Relaxed crystal structures

LuHO (F-43m), relaxed in r2SCAN:
{"group": "F-43m", "cell": {"a": 5.143}, "sites": [["Lu", "4a", 0, 0, 0], ["O", "4c", 0.25, 0.25, 0.25], ["H", "4d", 0.75, 0.75, 0.75]]}

LuCuO2 (R-3m), relaxed in r2SCAN:
{"group": "R-3m", "cell": {"a": 3.426, "c": 17.073}, "sites": [["Cu", "3a", 0, 0, 0], ["Lu", "3b", 0, 0, 0.5], ["O", "6c", 0, 0, 0.1063]]}

LuOF (F-43m), relaxed in r2SCAN:
{"group": "F-43m", "cell": {"a": 5.283}, "sites": [["Lu", "4a", 0, 0, 0], ["O", "4c", 0.25, 0.25, 0.25], ["F", "4d", 0.75, 0.75, 0.75]]}

LuHfHO3 (R3m), relaxed in r2SCAN:
{"group": "R3m", "cell": {"a": 3.59, "c": 17.824}, "sites": [["Lu", "3a", 0, 0, 0], ["Hf", "3a", 0, 0, 0.5045], ["H", "3a", 0, 0, 0.3812], ["O", "3a", 0, 0, 0.1236], ["O", "3a", 0, 0, 0.6264], ["O", "3a", 0, 0, 0.8709]]}

LuScH2O2 (P-4m2), relaxed in r2SCAN:
{"group": "P-4m2", "cell": {"a": 3.549, "c": 5.027}, "sites": [["Lu", "1a", 0, 0, 0], ["Sc", "1c", 0.5, 0.5, 0.5], ["O", "2g", 0, 0.5, 0.2718], ["H", "2g", 0, 0.5, 0.76]]}

Ca2LuO2N (I4/mmm), relaxed in r2SCAN:
{"group": "I4/mmm", "cell": {"a": 3.367, "c": 14.411}, "sites": [["Lu", "2a", 0, 0, 0], ["N", "2b", 0, 0, 0.5], ["Ca", "4e", 0, 0, 0.3334], ["O", "4e", 0, 0, 0.163]]}

ErLuH2O2 (P-4m2), relaxed in r2SCAN:
{"group": "P-4m2", "cell": {"a": 3.656, "c": 5.172}, "sites": [["Lu", "1a", 0, 0, 0], ["Er", "1c", 0.5, 0.5, 0.5], ["O", "2g", 0, 0.5, 0.2479], ["H", "2g", 0, 0.5, 0.7521]]}

LuHO (Pnma), relaxed in r2SCAN:
{"group": "Pnma", "cell": {"a": 7.348, "b": 3.65, "c": 5.169}, "sites": [["Lu", "4c", 0.1233, 0.25, 0.2729], ["O", "4c", 0.3552, 0.25, 0.0086], ["H", "4c", 0.4009, 0.25, 0.5103]]}

LuHO (P21/c), relaxed in r2SCAN:
{"group": "P2_1/c", "cell": {"a": 5.312, "b": 5.381, "c": 5.454, "beta": 99.44}, "sites": [["Lu", "4e", 0.1988, 0.0251, 0.2864], ["O", "4e", 0.0358, 0.7474, 0.5093], ["H", "4e", 0.4427, 0.1744, 0.6412]]}
